Relaxed structures from a DFT study of Al at the Σ13 (320)[001] symmetric tilt grain boundary in fcc Cu

They can include metastable forms and reference structures, such as a clean host or a free molecule. Learned potentials proposed many of the starting structures, and made any amorphous part.

A slab (AlCu149), relaxed in r2SCAN with the first 24 atoms held:
150
Lattice="5.3635 6.4461 0 -5.3635 6.4461 0 0 0 37.28" pbc="T T F"
Cu 0.001 3.443 16.398
Cu -1.787 9.889 16.398
Cu 1.788 9.889 16.398
Cu 0.001 1.024 16.873
Cu -1.787 7.47 16.873
Cu 1.788 7.47 16.873
Cu -1.787 4.942 17.011
Cu 1.788 4.942 17.011
Cu 0.001 11.388 17.011
Cu -1.787 2.52 18.138
Cu 1.788 2.519 18.138
Cu -3.575 6.287 18.144
Cu 0.001 6.287 18.144
Cu 3.576 6.287 18.144
Cu 0.001 8.966 18.138
Cu -1.787 4.937 19.281
Cu 1.788 4.937 19.281
Cu 0.001 11.383 19.281
Cu 0.001 1.023 19.424
Cu -1.787 7.469 19.424
Cu 1.788 7.469 19.424
Cu 0.001 3.444 19.907
Cu -1.787 9.89 19.907
Cu 1.788 9.89 19.907
Cu 0.002 1.496 6.509
Cu -1.785 7.942 6.509
Cu 1.79 7.942 6.508
Cu -1.786 5.474 6.938
Cu 1.79 5.474 6.938
Cu 0.002 11.92 6.938
Cu -1.786 2.985 7.359
Cu 1.79 2.985 7.359
Cu 0.002 9.431 7.359
Cu -3.573 6.943 7.828
Cu 0.002 6.943 7.828
Cu 3.578 6.943 7.828
Cu -3.573 4.455 8.281
Cu 0.002 4.455 8.281
Cu 3.578 4.455 8.281
Cu 0.002 2.005 8.865
Cu -1.785 8.451 8.865
Cu 1.79 8.451 8.865
Cu -1.786 5.96 9.346
Cu 1.79 5.96 9.346
Cu 0.002 12.406 9.346
Cu -1.786 3.484 9.824
Cu 1.79 3.484 9.824
Cu 0.002 9.93 9.824
Cu -3.574 7.448 10.346
Cu 0.002 7.448 10.346
Cu 3.577 7.448 10.346
Cu -3.574 4.962 10.797
Cu 0.002 4.962 10.796
Cu 3.577 4.962 10.797
Cu 0.001 2.486 11.332
Cu -1.786 8.932 11.332
Cu 1.789 8.932 11.332
Cu 0.001 0.012 11.823
Cu -1.787 6.458 11.824
Cu 1.789 6.458 11.824
Cu -1.787 3.962 12.284
Cu 1.789 3.962 12.284
Cu 0.001 10.408 12.284
Cu -3.574 7.95 12.849
Cu 0.001 7.95 12.849
Cu 3.577 7.95 12.849
Cu -3.574 5.46 13.259
Cu 0.001 5.46 13.258
Cu 3.577 5.46 13.259
Cu 0.001 2.971 13.833
Cu -1.786 9.417 13.833
Cu 1.789 9.417 13.833
Cu 0.001 0.526 14.32
Cu -1.787 6.972 14.32
Cu 1.789 6.972 14.321
Cu -1.786 4.44 14.703
Cu 1.789 4.44 14.704
Cu 0.002 10.886 14.703
Cu -3.575 8.463 15.41
Cu 0.001 8.463 15.409
Cu 3.576 8.463 15.411
Cu -3.575 5.967 15.691
Cu 0.001 5.967 15.691
Cu 3.577 5.967 15.691
Cu -3.575 5.969 20.596
Cu 0 5.97 20.595
Cu 3.576 5.97 20.595
Cu -3.575 8.464 20.882
Cu 0.001 8.464 20.878
Cu 3.576 8.464 20.882
Cu -1.788 4.444 21.593
Cu 1.789 4.444 21.593
Cu 0.001 10.889 21.594
Cu 0.001 0.528 21.972
Cu -1.788 6.974 21.977
Cu 1.79 6.975 21.976
Cu 0.001 2.976 22.459
Cu -1.788 9.42 22.459
Cu 1.79 9.42 22.459
Cu -3.575 5.464 23.028
Cu 0.001 5.466 23.026
Cu 3.578 5.464 23.028
Cu -3.578 7.955 23.442
Cu 0.002 7.956 23.433
Cu 3.581 7.955 23.442
Cu -1.786 3.967 24.016
Cu 1.789 3.967 24.016
Cu 0.002 10.409 24.016
Cu 0.001 0.015 24.472
Cu -1.79 6.463 24.474
Cu 1.793 6.463 24.474
Cu 0.001 2.489 24.962
Cu -1.789 8.934 24.959
Cu 1.792 8.934 24.959
Cu -3.577 4.965 25.488
Cu 0.002 4.968 25.484
Cu 3.58 4.965 25.489
Cu -3.577 7.457 25.949
Cu 0.002 7.46 25.933
Cu 3.58 7.457 25.949
Cu -1.784 3.484 26.485
Cu 1.787 3.484 26.485
Cu 0.001 9.93 26.488
Cu -1.795 5.967 26.963
Cu 1.798 5.966 26.964
Cu 0.001 12.414 26.96
Cu 0.002 2.012 27.447
Cu -1.796 8.465 27.446
Cu 1.799 8.465 27.446
Cu -3.574 4.486 27.959
Cu 0.002 4.478 27.957
Cu 3.578 4.485 27.959
Cu -3.579 6.988 28.429
Al 0.002 6.985 28.434
Cu 3.583 6.987 28.43
Cu -1.786 2.995 29.01
Cu 1.79 2.996 29.01
Cu 0.003 9.445 29.021
Cu -1.798 5.471 29.494
Cu 1.802 5.471 29.494
Cu 0.002 11.927 29.472
Cu 0.002 1.532 29.927
Cu -1.801 7.978 29.949
Cu 1.805 7.978 29.95
Cu 0.002 4.01 30.37
Cu -1.779 10.457 30.374
Cu 1.784 10.456 30.375
Cu -3.586 6.488 30.794
Cu 0.002 6.49 30.808
Cu 3.59 6.488 30.795

A slab (AlCu149), relaxed in r2SCAN with the first 24 atoms held:
150
Lattice="5.3635 6.4461 0 -5.3635 6.4461 0 0 0 37.28" pbc="T T F"
Cu 0.001 3.443 16.398
Cu -1.787 9.889 16.398
Cu 1.788 9.889 16.398
Cu 0.001 1.024 16.873
Cu -1.787 7.47 16.873
Cu 1.788 7.47 16.873
Cu -1.787 4.942 17.011
Cu 1.788 4.942 17.011
Cu 0.001 11.388 17.011
Cu -1.787 2.52 18.138
Cu 1.788 2.519 18.138
Cu -3.575 6.287 18.144
Cu 0.001 6.287 18.144
Cu 3.576 6.287 18.144
Cu 0.001 8.966 18.138
Cu -1.787 4.937 19.281
Cu 1.788 4.937 19.281
Cu 0.001 11.383 19.281
Cu 0.001 1.023 19.424
Cu -1.787 7.469 19.424
Cu 1.788 7.469 19.424
Cu 0.001 3.444 19.907
Cu -1.787 9.89 19.907
Cu 1.788 9.89 19.907
Cu 0.002 1.496 6.511
Cu -1.786 7.943 6.511
Cu 1.789 7.942 6.51
Cu -1.786 5.475 6.94
Cu 1.79 5.475 6.94
Cu 0.001 11.921 6.941
Cu -1.786 2.986 7.36
Cu 1.789 2.986 7.361
Cu 0.002 9.433 7.361
Cu -3.574 6.944 7.83
Cu 0.002 6.944 7.83
Cu 3.577 6.944 7.83
Cu -3.574 4.457 8.283
Cu 0.002 4.456 8.283
Cu 3.577 4.456 8.283
Cu 0.002 2.006 8.867
Cu -1.786 8.452 8.867
Cu 1.79 8.452 8.866
Cu -1.786 5.962 9.348
Cu 1.79 5.962 9.348
Cu 0.001 12.408 9.348
Cu -1.787 3.485 9.825
Cu 1.789 3.485 9.825
Cu 0.001 9.931 9.825
Cu -3.575 7.45 10.347
Cu 0.001 7.449 10.348
Cu 3.577 7.45 10.347
Cu -3.575 4.963 10.798
Cu 0.001 4.963 10.797
Cu 3.577 4.963 10.798
Cu 0.001 2.487 11.333
Cu -1.787 8.933 11.333
Cu 1.789 8.933 11.333
Cu 0.001 0.013 11.824
Cu -1.787 6.459 11.825
Cu 1.789 6.459 11.825
Cu -1.787 3.963 12.285
Cu 1.788 3.963 12.285
Cu 0.001 10.409 12.285
Cu -3.575 7.951 12.85
Cu 0.001 7.95 12.85
Cu 3.577 7.951 12.851
Cu -3.575 5.461 13.26
Cu 0.001 5.461 13.259
Cu 3.577 5.461 13.26
Cu 0.001 2.972 13.834
Cu -1.787 9.418 13.833
Cu 1.789 9.418 13.833
Cu 0.001 0.526 14.321
Cu -1.788 6.973 14.32
Cu 1.789 6.973 14.321
Cu -1.787 4.44 14.704
Cu 1.789 4.44 14.704
Cu 0.001 10.886 14.704
Cu -3.575 8.464 15.411
Cu 0 8.463 15.41
Cu 3.576 8.463 15.412
Cu -3.575 5.967 15.692
Cu 0 5.968 15.691
Cu 3.576 5.967 15.692
Cu -3.574 5.969 20.596
Cu 0.001 5.971 20.596
Cu 3.576 5.97 20.595
Cu -3.575 8.465 20.882
Cu 0.001 8.466 20.876
Cu 3.576 8.465 20.883
Cu -1.786 4.444 21.592
Cu 1.789 4.444 21.592
Cu 0.001 10.89 21.594
Cu 0.001 0.53 21.971
Cu -1.788 6.977 21.977
Cu 1.79 6.976 21.977
Cu 0.001 2.977 22.46
Cu -1.787 9.423 22.46
Cu 1.79 9.423 22.46
Cu -3.574 5.467 23.028
Cu 0.002 5.469 23.028
Cu 3.578 5.467 23.028
Cu -3.575 7.958 23.442
Cu 0.002 7.962 23.429
Cu 3.58 7.958 23.442
Cu -1.786 3.97 24.014
Cu 1.79 3.97 24.014
Cu 0.002 10.416 24.019
Cu 0.002 0.02 24.469
Cu -1.788 6.466 24.475
Cu 1.792 6.466 24.475
Cu 0.002 2.496 24.962
Cu -1.789 8.94 24.962
Cu 1.793 8.94 24.961
Cu -3.573 4.971 25.489
Cu 0.002 4.973 25.489
Cu 3.577 4.971 25.489
Cu -3.576 7.462 25.945
Cu 0.002 7.464 25.92
Cu 3.581 7.463 25.945
Cu -1.783 3.489 26.486
Cu 1.788 3.489 26.486
Cu 0.003 9.928 26.485
Cu -1.789 5.971 26.962
Cu 1.795 5.971 26.963
Cu 0.003 12.415 26.953
Cu 0.003 2.018 27.445
Cu -1.789 8.46 27.443
Cu 1.795 8.459 27.443
Cu -3.577 4.479 27.955
Cu 0.003 4.492 27.958
Cu 3.583 4.479 27.955
Cu -3.576 6.981 28.414
Cu 0.004 6.988 28.377
Cu 3.582 6.981 28.415
Cu -1.781 2.983 29.003
Cu 1.789 2.983 29.004
Cu 0.004 9.427 29.006
Cu -1.79 5.469 29.478
Cu 1.797 5.469 29.479
Cu 0.004 11.915 29.469
Cu 0.003 1.514 29.914
Cu -1.784 7.965 29.926
Cu 1.791 7.965 29.927
Cu 0.004 4 30.373
Cu -1.783 10.446 30.359
Cu 1.791 10.446 30.36
Cu -3.573 6.487 30.779
Al 0.003 6.49 30.835
Cu 3.581 6.486 30.779

A slab (Cu150), relaxed in r2SCAN with the first 24 atoms held:
150
Lattice="5.3635 6.4461 0 -5.3635 6.4461 0 0 0 37.28" pbc="T T F"
Cu 0.001 3.443 16.398
Cu -1.787 9.889 16.398
Cu 1.788 9.889 16.398
Cu 0.001 1.024 16.873
Cu -1.787 7.47 16.873
Cu 1.788 7.47 16.873
Cu -1.787 4.942 17.011
Cu 1.788 4.942 17.011
Cu 0.001 11.388 17.011
Cu -1.787 2.52 18.138
Cu 1.788 2.519 18.138
Cu -3.575 6.287 18.144
Cu 0.001 6.287 18.144
Cu 3.576 6.287 18.144
Cu 0.001 8.966 18.138
Cu -1.787 4.937 19.281
Cu 1.788 4.937 19.281
Cu 0.001 11.383 19.281
Cu 0.001 1.023 19.424
Cu -1.787 7.469 19.424
Cu 1.788 7.469 19.424
Cu 0.001 3.444 19.907
Cu -1.787 9.89 19.907
Cu 1.788 9.89 19.907
Cu 0.002 1.495 6.509
Cu -1.786 7.942 6.509
Cu 1.79 7.942 6.509
Cu -1.786 5.474 6.939
Cu 1.79 5.473 6.938
Cu 0.002 11.92 6.939
Cu -1.786 2.985 7.359
Cu 1.79 2.985 7.359
Cu 0.002 9.431 7.358
Cu -3.574 6.943 7.828
Cu 0.002 6.943 7.828
Cu 3.578 6.943 7.828
Cu -3.574 4.455 8.281
Cu 0.002 4.455 8.281
Cu 3.578 4.455 8.281
Cu 0.002 2.005 8.865
Cu -1.785 8.451 8.865
Cu 1.789 8.451 8.865
Cu -1.786 5.96 9.346
Cu 1.79 5.96 9.346
Cu 0.002 12.406 9.346
Cu -1.787 3.484 9.824
Cu 1.789 3.484 9.824
Cu 0.001 9.93 9.823
Cu -3.574 7.448 10.346
Cu 0.001 7.448 10.346
Cu 3.577 7.448 10.346
Cu -3.574 4.962 10.796
Cu 0.001 4.962 10.797
Cu 3.577 4.962 10.796
Cu 0.001 2.486 11.333
Cu -1.787 8.932 11.332
Cu 1.789 8.932 11.332
Cu 0.001 0.012 11.823
Cu -1.787 6.458 11.823
Cu 1.789 6.458 11.823
Cu -1.787 3.962 12.284
Cu 1.789 3.962 12.284
Cu 0.001 10.408 12.284
Cu -3.575 7.95 12.849
Cu 0.001 7.95 12.849
Cu 3.577 7.95 12.849
Cu -3.574 5.46 13.258
Cu 0.001 5.46 13.259
Cu 3.577 5.46 13.259
Cu 0.001 2.971 13.834
Cu -1.787 9.417 13.833
Cu 1.789 9.417 13.833
Cu 0.001 0.526 14.32
Cu -1.787 6.972 14.319
Cu 1.789 6.972 14.319
Cu -1.787 4.44 14.703
Cu 1.789 4.44 14.703
Cu 0.001 10.886 14.703
Cu -3.575 8.463 15.41
Cu 0 8.463 15.41
Cu 3.576 8.463 15.41
Cu -3.575 5.968 15.691
Cu 0 5.967 15.691
Cu 3.576 5.967 15.691
Cu -3.575 5.968 20.596
Cu 0 5.968 20.596
Cu 3.576 5.968 20.596
Cu -3.575 8.463 20.883
Cu 0 8.463 20.883
Cu 3.576 8.463 20.883
Cu -1.787 4.442 21.593
Cu 1.789 4.442 21.593
Cu 0.001 10.888 21.593
Cu 0.001 0.527 21.972
Cu -1.787 6.973 21.972
Cu 1.789 6.973 21.972
Cu 0.001 2.973 22.46
Cu -1.787 9.419 22.46
Cu 1.789 9.419 22.46
Cu -3.574 5.463 23.027
Cu 0.001 5.463 23.027
Cu 3.577 5.463 23.027
Cu -3.574 7.952 23.443
Cu 0.001 7.952 23.443
Cu 3.577 7.952 23.443
Cu -1.787 3.964 24.016
Cu 1.789 3.965 24.016
Cu 0.001 10.411 24.016
Cu 0.001 0.014 24.469
Cu -1.787 6.46 24.469
Cu 1.789 6.46 24.469
Cu 0.001 2.487 24.96
Cu -1.787 8.933 24.96
Cu 1.789 8.933 24.96
Cu -3.575 4.965 25.486
Cu 0.001 4.965 25.486
Cu 3.577 4.965 25.486
Cu -3.575 7.453 25.946
Cu 0.001 7.453 25.946
Cu 3.577 7.453 25.946
Cu -1.787 3.477 26.482
Cu 1.789 3.477 26.482
Cu 0.001 9.923 26.482
Cu -1.786 5.962 26.953
Cu 1.789 5.962 26.953
Cu 0.001 12.408 26.953
Cu 0.002 2.003 27.442
Cu -1.786 8.449 27.442
Cu 1.789 8.449 27.442
Cu -3.574 4.474 27.95
Cu 0.002 4.474 27.95
Cu 3.577 4.474 27.95
Cu -3.574 6.971 28.416
Cu 0.002 6.971 28.416
Cu 3.577 6.971 28.416
Cu -1.786 2.974 29
Cu 1.79 2.974 29
Cu 0.002 9.421 29
Cu -1.786 5.46 29.464
Cu 1.79 5.46 29.464
Cu 0.002 11.906 29.464
Cu 0.002 1.508 29.916
Cu -1.786 7.954 29.916
Cu 1.79 7.954 29.916
Cu 0.002 3.99 30.352
Cu -1.785 10.436 30.352
Cu 1.79 10.436 30.352
Cu -3.574 6.469 30.773
Cu 0.002 6.469 30.773
Cu 3.578 6.469 30.773
